Relaxed crystal structures

Ba3V4O13 (C2/c), relaxed in r2SCAN+U:
{"group": "C2/c", "cell": {"a": 15.966, "b": 8.882, "c": 10.249, "beta": 111.56}, "sites": [["Ba", "4e", 0, 0.0998, 0.25], ["Ba", "8f", 0.2028, 0.1715, 0.6899], ["V", "8f", 0.0903, 0.1931, -0.0019], ["V", "8f", 0.1108, 0.4766, 0.3646], ["O", "4e", 0, 0.4223, 0.25], ["O", "8f", 0.0199, 0.1584, 0.5457], ["O", "8f", 0.1104, 0.3934, -0.0067], ["O", "8f", 0.1295, 0.0964, 0.8911], ["O", "8f", 0.1438, 0.1382, 0.1659], ["O", "8f", 0.162, 0.3186, 0.4358], ["O", "8f", 0.1668, 0.4519, 0.7725]]}
